Relaxed structures from a DFT study of one Ru atom on free-standing graphene with a divacancy whose 4 rim atoms are replaced by N

They can include metastable forms and reference structures, such as a clean host or a free molecule. Learned potentials proposed many of the starting structures, and made any amorphous part.

A slab (C66N4Ru), relaxed in r2SCAN+rVV10:
71
Lattice="14.7285 0 0 -7.3642 12.7552 0 0 0 14" pbc="T T F"
C 3.097 3.954 6.742
C 4.325 4.63 6.718
C 1.872 4.661 6.742
C 4.303 6.033 6.703
C 1.843 6.063 6.717
C 3.069 6.746 6.703
C 5.529 6.716 6.74
C 3.048 8.149 6.74
C 4.324 1.813 6.84
C 6.781 1.781 6.844
C 5.555 2.498 6.805
C 3.111 2.551 6.822
C 5.551 3.912 6.758
C 8.013 3.891 6.834
C 0.65 3.972 6.822
C 6.779 4.603 6.78
C -0.596 4.653 6.839
C 6.764 6.013 6.776
C -0.618 6.062 6.804
C 7.99 6.716 6.831
C -1.852 6.765 6.843
C 0.609 6.766 6.758
C 5.5 8.117 6.784
C 0.593 8.175 6.78
C 4.275 8.824 6.784
C -0.641 8.887 6.834
C 1.821 8.866 6.776
C 1.818 10.28 6.832
C 9.229 0.348 6.905
C 4.284 0.399 6.903
C 6.753 0.368 6.871
C 9.259 1.764 6.907
C 1.906 1.876 6.935
C 10.511 2.449 6.94
C 8.023 2.477 6.858
C 0.668 2.591 6.934
C -1.8 3.911 6.902
C 10.478 3.875 6.904
C 9.242 4.59 6.862
C 11.689 4.609 6.891
C -3.061 6.034 6.87
C 9.224 6.013 6.857
C 10.433 6.744 6.878
C 7.968 8.125 6.877
C -4.317 8.169 6.904
C -1.87 8.189 6.858
C 6.722 8.806 6.87
C -3.105 8.903 6.907
C 9.173 8.867 6.93
C 4.261 10.226 6.87
C -3.139 10.329 6.941
C -0.65 10.301 6.863
C -1.887 11.014 6.904
C 0.591 10.997 6.858
C 3.049 10.965 6.877
C -1.857 12.43 6.892
C 0.62 12.41 6.879
C 3.089 12.379 6.93
C 11.716 0.283 7.017
C 11.765 1.725 7.006
C 12.99 2.488 6.995
C 6.704 10.187 6.982
C -5.617 10.29 7.017
C 5.466 10.902 6.982
C -4.392 11.054 7.007
C -4.344 12.496 6.995
N 1.886 0.51 7.066
N -0.505 1.89 7.066
N 7.879 10.889 7.099
N 5.487 12.27 7.099
Ru 0.005 0.014 7.297

A slab (C66N4Ru), relaxed in r2SCAN+rVV10:
71
Lattice="14.7285 0 0 -7.3642 12.7552 0 0 0 14" pbc="T T F"
C 4.298 6.021 6.72
C 3.064 6.734 6.72
C 5.524 6.704 6.732
C 3.042 8.137 6.732
C 5.549 2.487 6.835
C 3.092 3.944 6.796
C 5.546 3.901 6.786
C 8.007 3.88 6.837
C 4.319 4.619 6.755
C 6.774 4.592 6.789
C 1.867 4.651 6.796
C 6.758 6.001 6.768
C 9.219 6.001 6.845
C -0.623 6.051 6.835
C 1.838 6.051 6.754
C 7.985 6.705 6.81
C 0.603 6.754 6.786
C 5.495 8.105 6.752
C 7.963 8.114 6.842
C 0.588 8.164 6.789
C 4.27 8.812 6.752
C 6.717 8.795 6.825
C -0.646 8.876 6.837
C 1.816 8.855 6.768
C 4.256 10.216 6.825
C 1.812 10.269 6.81
C 0.586 10.986 6.845
C 3.043 10.954 6.842
C 9.224 0.337 6.889
C 4.279 0.388 6.926
C 6.747 0.357 6.877
C 4.318 1.802 6.878
C 6.776 1.77 6.858
C 9.254 1.753 6.901
C 10.505 2.438 6.936
C 3.106 2.541 6.874
C 8.017 2.466 6.863
C -1.806 3.901 6.926
C 10.472 3.864 6.904
C 0.645 3.962 6.874
C -0.601 4.642 6.878
C 9.237 4.578 6.859
C 11.684 4.598 6.901
C -3.067 6.023 6.877
C 10.428 6.733 6.87
C -1.857 6.754 6.858
C -4.322 8.158 6.889
C -1.875 8.177 6.863
C -3.111 8.892 6.901
C 9.167 8.855 6.9
C 6.699 10.176 6.928
C -3.144 10.318 6.935
C -0.656 10.29 6.859
C 5.461 10.891 6.928
C -1.892 11.003 6.904
C -1.862 12.419 6.901
C 0.614 12.399 6.87
C 3.083 12.368 6.9
C 11.711 0.271 6.987
C 11.759 1.713 6.998
C 1.901 1.865 6.979
C 12.984 2.477 7.009
C 0.663 2.58 6.979
C -5.623 10.279 6.987
C -4.398 11.042 6.998
C -4.349 12.484 7.008
N 1.88 0.497 7.089
N -0.512 1.878 7.089
N 7.873 10.877 7.054
N 5.481 12.258 7.054
Ru 7.361 12.753 7.28

A slab (C66N4Ru), relaxed in r2SCAN+rVV10:
71
Lattice="14.7285 0 0 -7.3642 12.7552 0 0 0 14" pbc="T T F"
Ru -0.001 0.001 6.696
N 1.88 0.498 6.917
N -0.511 1.878 6.916
N 7.873 10.877 6.912
N 5.481 12.258 6.911
C 11.711 0.272 6.987
C 11.759 1.714 6.987
C 1.901 1.865 7.045
C 12.984 2.477 6.99
C 0.662 2.58 7.045
C 6.699 10.176 7.039
C -5.623 10.279 6.988
C 5.461 10.891 7.038
C -4.398 11.042 6.986
C -4.349 12.484 6.99
C 9.224 0.337 7.094
C 4.278 0.388 7.08
C 6.747 0.357 7.119
C 4.318 1.801 7.143
C 6.776 1.77 7.147
C 9.254 1.753 7.089
C 10.505 2.438 7.054
C 8.017 2.466 7.138
C -1.806 3.9 7.082
C 10.472 3.864 7.092
C -0.601 4.642 7.142
C 9.236 4.578 7.139
C 11.684 4.598 7.099
C -3.067 6.023 7.122
C 9.219 6.002 7.149
C 10.428 6.733 7.122
C -1.857 6.754 7.146
C 7.963 8.114 7.141
C -4.322 8.158 7.097
C -1.875 8.177 7.134
C -3.111 8.892 7.087
C 9.167 8.855 7.079
C 4.256 10.215 7.149
C -3.144 10.318 7.051
C -0.656 10.289 7.131
C -1.892 11.002 7.085
C 0.586 10.986 7.141
C 3.043 10.954 7.135
C -1.862 12.419 7.095
C 0.614 12.398 7.117
C 3.083 12.368 7.075
C 3.105 2.54 7.159
C 5.549 2.487 7.184
C 3.091 3.943 7.244
C 5.546 3.901 7.239
C 8.007 3.88 7.168
C 0.645 3.961 7.158
C 6.774 4.592 7.225
C 1.867 4.65 7.243
C 6.758 6.001 7.238
C -0.623 6.05 7.181
C 7.985 6.705 7.184
C 0.603 6.754 7.234
C 5.495 8.106 7.239
C 0.588 8.164 7.216
C 4.27 8.813 7.236
C 6.717 8.795 7.153
C -0.646 8.876 7.16
C 1.816 8.855 7.23
C 1.812 10.269 7.175
C 4.32 4.618 7.279
C 4.298 6.022 7.304
C 1.837 6.051 7.276
C 3.064 6.734 7.302
C 5.524 6.704 7.277
C 3.042 8.137 7.272
